Relaxed structures from a DFT study of these cases:
- Al vacancy in Ni5Al3 (Cmmm)
- Ni vacancy in Ni5Al3 (Cmmm)
- Al on Ni's site in Ni5Al3 (Cmmm)
- Ni on Al's site in Ni5Al3 (Cmmm)
- Al on Ni's site paired with interstitial Ni in Ni5Al3 (Cmmm)
- interstitial Al in Ni5Al3 (Cmmm)

They can include metastable forms and reference structures, such as a clean host or a free molecule. Learned potentials proposed many of the starting structures, and made any amorphous part.

A periodic cell (Al47Ni80), relaxed in r2SCAN:
127
Lattice="-6.5772 7.4016 -7.4559 -6.5772 -7.4016 7.4559 6.5772 7.4016 7.4559" pbc="T T T"
Al -6.584 5.755 -5.592
Ni -3.289 3.698 -3.727
Ni -4.931 5.549 -3.731
Ni -6.575 7.402 -3.729
Al -3.289 7.404 -3.728
Ni -4.93 9.252 -3.728
Al -9.866 2.074 -1.876
Al -3.289 2.058 -1.86
Ni -8.051 3.696 -1.863
Ni -5.109 3.701 -1.874
Al -3.289 5.334 -1.864
Al -6.597 5.762 -1.883
Ni -4.763 7.396 -1.865
Ni -1.814 7.396 -1.865
Al -3.289 9.476 -1.852
Ni -13.152 0 0
Al -9.866 0.002 0
Ni -6.58 0 0
Ni -4.926 1.845 -0.002
Ni -1.651 1.844 -0.002
Ni -11.507 1.851 0
Ni -8.225 1.851 0
Al -6.574 3.697 -0.003
Ni -3.289 3.7 -0.001
Al -0.004 3.697 -0.003
Ni -4.94 5.549 -0.005
Ni -1.637 5.549 -0.005
Al -3.289 7.396 0
Ni -4.925 9.254 0.001
Ni -1.653 9.254 0.001
Al -0.021 11.106 0.018
Al -6.57 -1.647 1.864
Ni -11.348 0.001 1.864
Ni -8.384 0.002 1.864
Ni -4.8 -0.001 1.864
Ni -1.778 -0.001 1.864
Al -6.572 1.64 1.864
Al -0.006 1.64 1.864
Al -3.289 2.04 1.864
Al -9.866 2.064 1.864
Ni -8.051 3.701 1.864
Ni -5.098 3.696 1.864
Ni -1.48 3.696 1.864
Ni 1.474 3.701 1.864
Al -3.289 5.338 1.864
Al -6.578 5.759 1.864
Al 0 5.759 1.864
Ni -4.767 7.398 1.864
Ni -1.81 7.398 1.864
Al -0.023 9.062 1.864
Al -3.289 9.457 1.864
Ni 1.494 11.101 1.864
Ni -1.562 11.164 1.864
Ni -3.289 -3.674 3.707
Ni -8.223 -1.853 3.725
Ni -4.917 -1.858 3.703
Ni -1.661 -1.858 3.704
Al -3.289 -0.055 3.676
Ni -6.58 0 3.727
Ni -4.926 1.844 3.73
Ni -1.651 1.845 3.73
Ni -8.225 1.851 3.728
Al -6.574 3.697 3.731
Ni -3.289 3.7 3.728
Al -0.004 3.697 3.731
Ni 3.288 3.704 3.73
Ni -4.94 5.549 3.732
Ni -1.637 5.549 3.732
Ni 1.643 5.552 3.73
Al -3.289 7.396 3.728
Ni 0.001 7.402 3.729
Al 3.288 7.402 3.729
Ni -4.925 9.254 3.726
Ni -1.653 9.254 3.727
Ni 1.638 9.256 3.722
Al -0.021 11.105 3.71
Ni -8.046 -3.7 5.582
Ni -5.104 -3.705 5.593
Al -3.289 -2.063 5.578
Al -6.558 -1.639 5.573
Ni -4.752 0.004 5.581
Ni -1.825 0.004 5.581
Al -6.578 1.636 5.594
Al 0 1.636 5.594
Al -3.289 2.058 5.587
Ni -8.051 3.696 5.591
Ni -5.109 3.702 5.601
Ni -1.469 3.701 5.601
Ni 1.474 3.696 5.591
Al -3.289 5.334 5.591
Al 3.289 5.338 5.606
Al -6.597 5.762 5.61
Al 0.02 5.762 5.61
Ni -4.763 7.396 5.593
Ni -1.814 7.396 5.593
Ni 1.825 7.406 5.603
Ni 4.752 7.406 5.603
Al 0 9.038 5.59
Ni -3.289 -3.698 7.454
Ni -4.934 -1.85 7.454
Ni -1.643 -1.85 7.454
Ni -6.577 0 7.454
Al -3.289 0.001 7.455
Ni -0.001 0 7.454
Ni -4.939 1.855 7.461
Ni -1.638 1.855 7.461
Ni -3.289 3.698 7.454
Al 0.021 3.704 7.474
Ni 3.288 3.727 7.477
Ni -4.931 5.549 7.458
Ni -1.646 5.549 7.458
Ni 1.66 5.543 7.48
Ni 4.916 5.543 7.48
Al 3.288 7.347 7.507
Al -3.289 -2.059 9.32
Ni -4.773 0.004 9.32
Ni -1.804 0.004 9.32
Al 0.023 1.66 9.32
Al -3.289 2.053 9.32
Ni -1.494 3.699 9.32
Ni 1.562 3.763 9.32
Al -3.289 5.349 9.32
Ni -1.643 -1.85 11.186
Ni -0.001 0 11.185
Ni -1.638 1.855 11.178
Al 0.021 3.704 11.165
Al 0 1.636 13.046

A periodic cell (Al49Ni79), relaxed in r2SCAN:
128
Lattice="-6.5772 7.4016 -7.4559 -6.5772 -7.4016 7.4559 6.5772 7.4016 7.4559" pbc="T T T"
Al -6.576 5.779 -5.601
Al -6.577 3.735 -3.759
Ni -4.915 5.561 -3.743
Ni -4.915 9.242 -3.743
Al -9.834 2.058 -1.855
Al -3.319 2.058 -1.855
Ni -8.044 3.724 -1.876
Ni -5.109 3.724 -1.876
Al -3.291 5.339 -1.858
Al -6.576 5.779 -1.879
Ni -4.757 7.402 -1.868
Ni -1.81 7.402 -1.857
Al -3.291 9.464 -1.858
Al -9.815 0 -0.001
Al -6.577 0 -0.001
Al -3.338 0 -0.001
Ni -11.496 1.841 -0.001
Ni -1.657 1.841 -0.001
Ni -8.13 1.863 -0.001
Ni -5.023 1.864 -0.001
Ni -9.845 3.694 -0.001
Al -6.576 3.744 -0.001
Ni -3.308 3.693 -0.001
Ni -1.645 5.542 -0.001
Ni -4.931 5.564 -0.001
Al -3.284 7.402 -0.001
Ni -4.931 9.239 -0.001
Ni -1.645 9.261 -0.001
Ni -11.317 0 1.849
Ni -1.836 0 1.849
Ni -8.337 0 1.885
Ni -4.816 0 1.885
Al 0.001 1.623 1.855
Al -9.834 2.058 1.852
Al -3.319 2.058 1.852
Ni -8.044 3.724 1.874
Ni -5.109 3.724 1.874
Ni -1.488 3.686 1.85
Ni 1.49 3.686 1.85
Al -3.291 5.34 1.856
Al -6.577 5.779 1.877
Al 0.001 5.752 1.852
Ni -4.757 7.402 1.865
Ni -1.81 7.402 1.854
Al 0.001 9.052 1.852
Al -3.291 9.464 1.856
Ni -1.489 11.117 1.85
Ni 1.49 11.117 1.85
Al -6.576 -1.729 1.967
Al -6.577 1.729 1.967
Ni -9.865 -3.701 3.727
Ni -3.288 -3.701 3.727
Ni -1.661 -1.84 3.713
Al -9.857 0 3.728
Al -3.296 0 3.728
Ni 0.001 0 3.715
Ni -1.661 1.84 3.713
Ni -3.288 3.701 3.727
Al 0.001 3.666 3.697
Ni -1.653 5.543 3.701
Ni 1.655 5.543 3.701
Ni -4.915 5.561 3.741
Al -3.28 7.402 3.726
Ni 0.001 7.402 3.699
Al 3.281 7.402 3.726
Ni -4.915 9.242 3.741
Ni -1.653 9.26 3.701
Ni 1.655 9.26 3.701
Ni -8.23 -1.858 3.752
Ni -4.922 -1.858 3.752
Ni -6.577 0 3.755
Ni -8.23 1.858 3.752
Ni -4.922 1.858 3.752
Al -6.576 3.735 3.756
Al 0.001 5.672 5.486
Al 0.001 9.131 5.486
Ni -8.066 -3.715 5.603
Ni -5.087 -3.715 5.603
Al -3.285 -2.062 5.598
Al -6.576 -1.65 5.602
Ni -4.765 0 5.599
Ni -1.818 0 5.588
Al 0.001 1.623 5.576
Al -6.576 1.65 5.602
Al -3.285 2.062 5.598
Ni -8.066 3.716 5.603
Ni -5.087 3.716 5.603
Ni -1.467 3.678 5.58
Ni 1.468 3.678 5.58
Al -3.257 5.344 5.601
Al 3.258 5.344 5.601
Al -6.577 5.779 5.598
Ni -4.74 7.402 5.604
Ni -1.759 7.402 5.568
Ni 1.761 7.402 5.568
Ni 4.741 7.402 5.604
Ni -6.577 -7.402 7.455
Al -6.576 -3.716 7.455
Ni -4.93 -1.86 7.455
Ni -1.645 -1.837 7.455
Ni -6.576 0 7.455
Al -3.292 0 7.455
Ni 0.001 0 7.455
Ni -1.645 1.837 7.455
Ni -4.931 1.86 7.455
Al -6.577 3.716 7.455
Ni -3.268 3.708 7.455
Al 0.001 3.657 7.455
Ni 3.269 3.708 7.455
Ni -1.553 5.538 7.455
Ni 1.554 5.538 7.455
Ni -4.919 5.561 7.455
Ni 4.92 5.561 7.455
Al -3.285 -2.062 9.312
Ni -4.765 0 9.31
Ni -1.818 0 9.321
Al 0.001 1.623 9.333
Al -3.285 2.062 9.312
Ni -1.466 3.678 9.33
Ni 1.468 3.678 9.33
Al -3.257 5.344 9.308
Al 3.258 5.344 9.308
Ni -3.288 -3.701 11.183
Ni -1.661 -1.84 11.197
Ni 0.001 0 11.194
Ni -1.661 1.84 11.197
Al 0.001 3.666 11.212
Al 0.001 1.623 13.054

A periodic cell (Al49Ni79), relaxed in r2SCAN:
128
Lattice="-6.5772 7.4016 -7.4559 -6.5772 -7.4016 7.4559 6.5772 7.4016 7.4559" pbc="T T T"
Al -6.566 5.754 -5.587
Ni -4.934 5.539 -3.728
Ni -6.565 7.394 -3.721
Al -3.302 7.387 -3.719
Al -9.874 2.061 -1.871
Al -3.178 2.07 -1.942
Ni -8.073 3.711 -1.895
Al -3.303 5.306 -1.861
Al -6.579 5.757 -1.868
Ni -4.765 7.384 -1.86
Ni -1.823 7.39 -1.857
Al -3.306 9.462 -1.851
Ni -5.136 3.636 -1.833
Ni -6.579 0.064 -0.001
Ni -1.617 1.847 0
Ni -8.248 1.854 -0.001
Al -4.932 1.85 0
Ni -3.284 3.637 0
Al -6.703 3.773 0
Ni -4.93 5.519 0
Ni -1.654 5.544 -0.001
Ni -6.568 7.389 -0.001
Al -3.299 7.384 -0.001
Ni -0.004 7.402 -0.001
Ni -1.657 9.247 -0.001
Ni -1.605 12.916 -0.001
Ni -4.729 0.065 1.831
Ni -5.135 3.635 1.832
Al -3.306 9.462 1.85
Al -6.561 -1.605 1.86
Ni -11.338 -0.001 1.863
Ni -8.421 -0.018 1.868
Ni -1.791 -0.011 1.893
Al -6.686 1.631 1.941
Al 0.01 1.64 1.869
Al -9.874 2.061 1.869
Al -3.178 2.07 1.941
Ni -8.074 3.711 1.893
Ni -1.443 3.719 1.869
Ni 1.473 3.702 1.862
Al -3.303 5.306 1.86
Al -6.579 5.757 1.867
Al 0.006 5.769 1.859
Ni -4.766 7.385 1.859
Ni -1.822 7.39 1.856
Al -0.005 9.035 1.863
Ni -1.48 11.094 1.858
Ni 1.477 11.094 1.864
Al -6.562 -3.686 3.717
Ni -3.299 -3.693 3.72
Ni -8.221 -1.85 3.727
Ni -1.643 -1.85 3.727
Ni -4.93 -1.838 3.726
Ni -6.578 -0.002 3.737
Al -3.285 0.004 3.735
Ni -4.932 1.85 3.721
Ni 1.645 1.85 3.732
Al -6.579 3.697 3.734
Ni -3.286 3.703 3.737
Al 0.016 3.716 3.737
Ni 3.277 3.708 3.735
Ni -4.934 5.539 3.726
Ni -1.643 5.551 3.727
Ni 1.647 5.564 3.728
Ni -6.565 7.394 3.72
Al -3.303 7.387 3.718
Ni -0.001 7.4 3.717
Ni -1.685 9.247 3.692
Ni 1.645 9.252 3.734
Al -0.002 11.098 3.72
Ni -8.262 1.846 3.762
Ni -1.602 1.855 3.763
Al -0.109 9.032 5.514
Ni -8.02 -3.682 5.586
Ni -5.104 -3.699 5.592
Al -3.298 -2.054 5.586
Al -6.571 -1.633 5.596
Ni -4.764 0.009 5.59
Ni -1.807 0.008 5.597
Al -6.583 1.633 5.591
Al 0.02 1.641 5.605
Al -3.282 2.068 5.591
Ni -8.057 3.693 5.596
Ni -5.101 3.692 5.59
Ni -1.464 3.713 5.598
Ni 1.479 3.718 5.596
Al -3.293 5.334 5.596
Al 3.292 5.345 5.587
Al -6.566 5.755 5.586
Al 0.016 5.797 5.594
Ni -4.76 7.4 5.592
Ni -1.844 7.384 5.586
Ni 4.786 7.391 5.561
Ni 1.849 7.467 5.622
Ni -4.932 -5.551 7.455
Al -6.564 -3.695 7.455
Ni -3.29 -3.697 7.455
Ni -4.922 -1.841 7.455
Ni -1.683 -1.813 7.455
Al -3.296 0.021 7.455
Ni -4.932 1.851 7.455
Ni -1.63 1.856 7.455
Ni 1.645 1.851 7.455
Al -6.569 3.68 7.455
Ni -3.283 3.7 7.455
Al 0.012 3.719 7.455
Ni 3.282 3.714 7.455
Ni -4.942 5.542 7.455
Ni -1.633 5.559 7.455
Ni 1.644 5.584 7.455
Al 3.416 7.329 7.455
Ni -6.574 7.398 7.455
Al -3.3 7.396 7.455
Al -3.298 -2.053 9.324
Ni -4.764 0.009 9.32
Ni -1.807 0.008 9.313
Al 0.019 1.641 9.305
Al -3.281 2.068 9.319
Ni -1.464 3.713 9.312
Ni 1.479 3.718 9.315
Al -3.293 5.334 9.314
Al 3.292 5.345 9.323
Ni -1.602 1.856 11.148
Ni -1.643 -1.85 11.183
Al -3.285 0.004 11.175
Ni 1.645 1.851 11.178
Ni -3.286 3.703 11.173
Al 0.01 1.64 13.041

A periodic cell (Al49Ni79), relaxed in r2SCAN:
128
Lattice="-6.5772 7.4016 -7.4559 -6.5772 -7.4016 7.4559 6.5772 7.4016 7.4559" pbc="T T T"
Al -6.566 5.756 -5.593
Ni -9.86 3.705 -3.727
Al -6.563 3.686 -3.714
Ni -8.188 5.534 -3.715
Ni -4.934 5.549 -3.726
Ni -6.568 7.403 -3.722
Al -3.307 7.403 -3.719
Al -9.879 2.069 -1.875
Al -3.288 2.063 -1.853
Ni -8.05 3.699 -1.86
Ni -5.106 3.693 -1.85
Al -3.302 5.335 -1.854
Al -6.565 5.756 -1.853
Ni -4.766 7.403 -1.853
Ni -1.823 7.403 -1.861
Al -3.302 9.47 -1.854
Ni -8.261 1.862 -0.02
Ni -1.61 1.87 -0.014
Al -6.581 3.707 0.005
Ni -3.283 3.699 -0.002
Ni -4.93 5.548 0.009
Ni -1.64 5.557 -0.01
Ni -6.57 7.403 0.01
Al -3.288 7.403 0.004
Ni -1.64 9.249 -0.01
Ni -3.283 11.106 -0.002
Ni -1.611 12.935 -0.014
Ni -6.619 0.001 0.068
Ni -4.91 1.823 0.068
Al -6.739 -1.756 1.863
Ni -11.342 0.001 1.863
Ni -8.44 0.001 1.863
Al -4.918 0.001 1.863
Ni -1.79 0.001 1.864
Al 0.011 1.648 1.863
Al -6.739 1.758 1.863
Al -9.88 2.074 1.863
Al -3.194 2.112 1.863
Ni -5.093 3.692 1.863
Ni -1.432 3.735 1.863
Ni 1.465 3.711 1.863
Ni -8.091 3.75 1.863
Al -3.279 5.336 1.863
Al -6.574 5.769 1.863
Al 0.008 5.78 1.863
Ni -4.757 7.403 1.863
Ni -1.81 7.403 1.863
Al 0.008 9.026 1.863
Al -3.279 9.469 1.863
Ni -1.432 11.07 1.863
Ni 1.465 11.095 1.863
Ni -8.261 -1.859 3.747
Ni -4.91 -1.821 3.658
Ni -6.619 0.001 3.659
Ni -4.91 1.823 3.658
Ni -8.261 1.862 3.747
Ni -1.61 1.87 3.74
Ni 1.643 1.854 3.73
Al -6.581 3.707 3.722
Ni -3.283 3.699 3.728
Al 0.014 3.718 3.741
Ni 3.273 3.715 3.734
Ni -4.93 5.548 3.718
Ni -1.64 5.556 3.736
Ni 1.639 5.562 3.748
Ni -6.57 7.403 3.717
Al -3.288 7.403 3.723
Ni 0 7.403 3.744
Al 3.274 7.403 3.738
Ni -1.64 9.249 3.736
Ni 1.639 9.243 3.748
Ni 3.273 11.09 3.734
Al -3.174 0.001 3.769
Ni -8.05 -3.697 5.586
Ni -5.106 -3.691 5.577
Al -3.288 -2.061 5.58
Al -6.572 -1.625 5.557
Ni -4.756 0.001 5.552
Ni -1.779 0.001 5.631
Al -6.572 1.628 5.557
Al 0.012 1.648 5.603
Al -3.288 2.063 5.58
Ni -8.05 3.699 5.586
Ni -5.106 3.693 5.577
Ni -1.473 3.704 5.596
Ni 1.471 3.711 5.606
Al -3.302 5.335 5.581
Al 3.289 5.341 5.603
Al -6.565 5.756 5.58
Al 0.005 5.776 5.625
Ni -4.766 7.403 5.579
Ni -1.823 7.403 5.587
Ni 1.821 7.403 5.63
Ni 4.798 7.403 5.552
Al 0.005 9.029 5.625
Al -6.563 -3.684 7.441
Ni -3.304 -3.686 7.449
Ni -4.938 -1.839 7.435
Ni -6.578 0.001 7.438
Al -3.303 0.001 7.445
Ni -4.938 1.841 7.435
Al -6.563 3.686 7.441
Ni -3.304 3.689 7.449
Ni -1.683 5.542 7.436
Ni -6.568 7.403 7.449
Al -3.307 7.403 7.445
Al 3.404 7.403 7.413
Ni -4.935 -5.547 7.453
Ni -1.652 -1.842 7.459
Ni -1.652 1.845 7.459
Ni 1.648 1.856 7.465
Al -0.004 3.697 7.461
Ni -4.935 5.549 7.453
Ni 1.667 5.581 7.524
Al -3.319 -2.044 9.319
Ni -4.764 0.001 9.319
Ni -1.825 0.001 9.319
Al 0.003 1.635 9.319
Al -3.319 2.046 9.319
Ni -1.514 3.654 9.319
Ni 1.484 3.712 9.319
Al -3.303 5.33 9.319
Al 3.383 5.291 9.319
Ni -1.652 -1.842 11.179
Ni -1.652 1.845 11.179
Ni 1.648 1.856 11.174
Al -0.004 3.697 11.178
Al 0.012 1.648 13.036

A periodic cell (Al47Ni81), relaxed in r2SCAN:
128
Lattice="-6.5772 7.4016 -7.4559 -6.5772 -7.4016 7.4559 6.5772 7.4016 7.4559" pbc="T T T"
Al -6.551 5.756 -5.593
Al -6.577 3.701 -3.729
Ni -4.924 5.542 -3.72
Ni -6.563 7.401 -3.731
Al -3.288 7.401 -3.716
Ni -4.924 9.261 -3.72
Al -9.865 2.074 -1.878
Ni -8.059 3.711 -1.869
Ni -5.091 3.687 -1.863
Al -3.288 5.334 -1.856
Al -6.577 5.761 -1.868
Ni -4.766 7.401 -1.858
Ni -1.81 7.401 -1.858
Al -3.288 9.469 -1.856
Al -3.288 1.978 -1.784
Ni -13.099 0 -0.001
Al -9.865 0 -0.001
Ni -6.632 0 -0.001
Ni -3.288 0 -0.001
Ni -4.979 1.829 -0.001
Ni -1.598 1.829 -0.001
Ni -11.488 1.861 -0.001
Ni -8.242 1.861 -0.001
Al -6.577 3.696 -0.001
Ni -3.288 3.68 -0.001
Al 0 3.695 -0.001
Ni -4.932 5.543 -0.001
Ni -1.644 5.543 -0.001
Al -3.288 7.401 -0.001
Ni -1.644 9.259 -0.001
Al 0 11.107 -0.001
Ni -1.598 12.974 -0.001
Ni -4.832 0 1.844
Ni -1.745 0 1.844
Al -3.288 1.978 1.782
Al -6.602 -1.646 1.863
Ni -11.323 0 1.871
Ni -8.408 0 1.871
Al -6.602 1.645 1.863
Al 0.026 1.645 1.863
Al -9.865 2.075 1.876
Ni -8.059 3.711 1.868
Ni -5.091 3.687 1.862
Ni -1.485 3.687 1.862
Ni 1.483 3.711 1.868
Al -3.288 5.334 1.855
Al -6.577 5.761 1.866
Al 0.001 5.761 1.866
Ni -4.766 7.401 1.857
Ni -1.81 7.401 1.857
Al 0.001 9.042 1.866
Al -3.288 9.469 1.855
Ni -1.485 11.116 1.862
Ni 1.483 11.091 1.868
Al -6.577 -3.701 3.727
Ni -3.288 -3.674 3.701
Ni -8.229 -1.859 3.736
Ni -4.931 -1.843 3.712
Ni -1.645 -1.843 3.712
Ni -6.591 0 3.725
Al -3.288 0 3.687
Ni -4.931 1.843 3.712
Ni -1.645 1.842 3.712
Ni -8.229 1.859 3.736
Al -6.577 3.701 3.727
Ni -3.288 3.674 3.701
Al 0.001 3.701 3.727
Ni -4.924 5.542 3.718
Ni -1.652 5.542 3.718
Ni 1.646 5.559 3.742
Ni -6.563 7.401 3.73
Al -3.288 7.401 3.714
Ni -0.013 7.401 3.73
Ni 1.646 9.244 3.742
Ni -4.924 9.261 3.718
Ni -1.652 9.261 3.718
Ni 3.289 3.728 3.753
Al 3.289 7.401 3.767
Ni 3.289 11.075 3.753
Ni -8.062 -3.715 5.593
Ni -5.094 -3.69 5.587
Al -3.288 -2.053 5.582
Al -6.576 -1.641 5.588
Ni -4.758 0 5.577
Ni -1.818 0 5.577
Al -6.576 1.64 5.588
Al 0 1.64 5.588
Al -3.288 2.052 5.582
Ni -8.062 3.714 5.593
Ni -5.094 3.69 5.587
Ni -1.482 3.69 5.587
Ni 1.486 3.714 5.593
Al -3.288 5.327 5.578
Al -6.551 5.756 5.591
Al -0.025 5.756 5.591
Ni -4.745 7.401 5.583
Ni -1.831 7.401 5.583
Ni 1.746 7.401 5.61
Ni 4.832 7.401 5.61
Al -0.025 9.047 5.591
Al 3.289 5.423 5.672
Ni -3.288 -3.686 7.455
Ni -4.935 -1.847 7.455
Ni -1.641 -1.847 7.455
Ni -6.576 0 7.455
Al -3.288 0 7.455
Ni 0 0 7.455
Ni -4.935 1.846 7.455
Ni -1.641 1.846 7.455
Ni 1.645 1.858 7.455
Ni -3.288 3.685 7.455
Al 0.001 3.706 7.455
Ni 3.289 3.721 7.455
Ni -4.911 5.54 7.455
Ni -1.665 5.54 7.455
Ni 1.599 5.572 7.455
Al 3.289 5.423 9.238
Al -3.288 -2.053 9.328
Ni -4.758 0 9.333
Ni -1.818 0 9.333
Al 0 1.64 9.322
Al -3.288 2.052 9.328
Ni -1.482 3.69 9.323
Ni 1.486 3.714 9.318
Al -3.288 5.327 9.332
Ni -1.645 -1.843 11.198
Ni -1.645 1.842 11.198
Al 0.026 1.645 13.047

A periodic cell (Al47Ni81), relaxed in r2SCAN:
128
Lattice="-6.5772 7.4016 -7.4559 -6.5772 -7.4016 7.4559 6.5772 7.4016 7.4559" pbc="T T T"
Al -6.566 5.751 -5.592
Ni -3.288 3.696 -3.723
Ni -8.202 5.537 -3.744
Ni -4.931 5.548 -3.727
Ni -6.562 7.405 -3.726
Al -3.288 7.403 -3.725
Ni -4.923 9.256 -3.723
Al -3.288 2.05 -1.85
Al -9.865 2.076 -1.878
Ni -8.048 3.7 -1.865
Ni -5.1 3.695 -1.865
Al -3.288 5.337 -1.862
Al -6.582 5.764 -1.871
Ni -4.758 7.4 -1.86
Ni -1.818 7.4 -1.86
Al -3.288 9.477 -1.85
Ni -13.139 0.003 -0.002
Ni -6.592 0.003 -0.002
Ni -4.925 1.842 0.004
Ni -1.651 1.842 0.004
Ni -11.5 1.854 -0.005
Ni -8.231 1.854 -0.005
Al -6.574 3.698 -0.003
Ni -3.288 3.699 0.003
Al -0.002 3.698 -0.003
Ni -4.936 5.549 -0.001
Ni -1.641 5.549 -0.001
Ni -8.219 5.552 -0.003
Al -3.288 7.399 0.004
Ni -4.926 9.256 0.004
Ni -1.65 9.256 0.004
Al 0 11.095 0.008
Ni -1.625 12.939 0.016
Al -3.288 -0.07 0.069
Al -6.588 -1.651 1.864
Ni -11.341 -0.001 1.864
Ni -8.39 -0.001 1.864
Ni -4.841 0.02 1.864
Ni -1.736 0.02 1.864
Al -6.594 1.654 1.864
Al 0.018 1.654 1.864
Al -9.865 2.065 1.864
Al -3.288 2.051 1.864
Ni -8.053 3.705 1.864
Ni -5.101 3.699 1.864
Ni -1.475 3.699 1.864
Ni 1.476 3.705 1.864
Al -3.288 5.339 1.864
Al -6.577 5.763 1.864
Al 0.001 5.763 1.864
Ni -4.767 7.401 1.864
Ni -1.81 7.401 1.864
Al -0.01 9.052 1.864
Al -3.288 9.462 1.864
Ni -1.521 11.142 1.864
Ni 1.491 11.097 1.864
Ni -3.288 -3.672 3.708
Ni -8.223 -1.854 3.729
Ni -4.951 -1.864 3.712
Al -3.288 -0.07 3.659
Ni -6.592 0.003 3.73
Ni -4.925 1.842 3.724
Ni -1.651 1.842 3.724
Ni -8.231 1.854 3.733
Al -6.574 3.698 3.731
Ni -3.288 3.699 3.725
Al -0.002 3.698 3.731
Ni 3.289 3.707 3.73
Ni -4.936 5.549 3.729
Ni -1.641 5.549 3.729
Ni -8.219 5.552 3.731
Ni 1.642 5.551 3.731
Al -3.288 7.399 3.724
Ni 0.002 7.402 3.729
Al 3.289 7.396 3.734
Ni 1.648 9.248 3.729
Ni -4.926 9.256 3.724
Ni -1.65 9.255 3.724
Al 0 11.095 3.72
Ni -8.053 -3.706 5.591
Ni -5.106 -3.702 5.591
Al -3.288 -2.064 5.582
Al -6.571 -1.637 5.585
Ni -4.747 -0.003 5.572
Ni -1.829 -0.003 5.572
Al -6.575 1.633 5.592
Al -0.001 1.633 5.592
Al -3.288 2.049 5.578
Ni -8.048 3.7 5.593
Ni -5.1 3.695 5.593
Ni -1.476 3.695 5.593
Ni 1.471 3.7 5.593
Al -3.288 5.337 5.59
Al 3.289 5.337 5.602
Al -6.582 5.764 5.599
Al 0.006 5.764 5.599
Ni -4.758 7.4 5.588
Ni -1.818 7.4 5.588
Ni 1.83 7.399 5.612
Ni 4.748 7.399 5.612
Al 0.002 9.034 5.592
Al -3.288 -0.005 7.45
Ni -3.288 -3.694 7.454
Ni -4.935 -1.85 7.453
Ni -6.575 0 7.454
Ni -0.001 0 7.454
Ni -4.929 1.846 7.455
Ni -1.647 1.846 7.455
Ni -3.288 3.696 7.451
Al 0 3.693 7.464
Ni 3.289 3.73 7.476
Ni -4.931 5.548 7.455
Ni -1.646 5.548 7.455
Ni 1.626 5.537 7.472
Al -3.288 7.403 7.453
Al -3.288 -2.058 9.32
Ni -4.765 0.001 9.32
Ni -1.812 0.002 9.32
Al 0.011 1.65 9.32
Al -3.288 2.053 9.32
Ni -1.491 3.696 9.32
Ni 1.523 3.74 9.32
Al -3.288 5.342 9.32
Ni 3.289 5.473 9.32
Ni -0.001 0.001 11.185
Ni -1.647 1.846 11.184
Al 0 3.693 11.176
Al -0.001 1.633 13.048
